Relaxed crystal structures

LiBi3O4I2 (Cmcm), relaxed in r2SCAN+rVV10:
{"group": "Cmcm", "cell": {"a": 5.573, "b": 13.279, "c": 11.128}, "sites": [["Li", "4c", 0, 0.2113, 0.25], ["Bi", "4c", 0, 0.8401, 0.25], ["Bi", "8f", 0, 0.3339, 0.5042], ["O", "16h", 0.2463, 0.2447, 0.6233], ["I", "4a", 0, 0, 0], ["I", "4c", 0, 0.4985, 0.25]]}

CaBiO2I (Cmmm), relaxed in r2SCAN+rVV10:
{"group": "Cmmm", "cell": {"a": 5.665, "b": 13.124, "c": 5.704}, "sites": [["Bi", "4i", 0, 0.1706, 0], ["Ca", "4j", 0, 0.3315, 0.5], ["O", "8m", 0.25, 0.25, 0.2396], ["I", "2d", 0, 0, 0.5], ["I", "2b", 0.5, 0, 0]]}
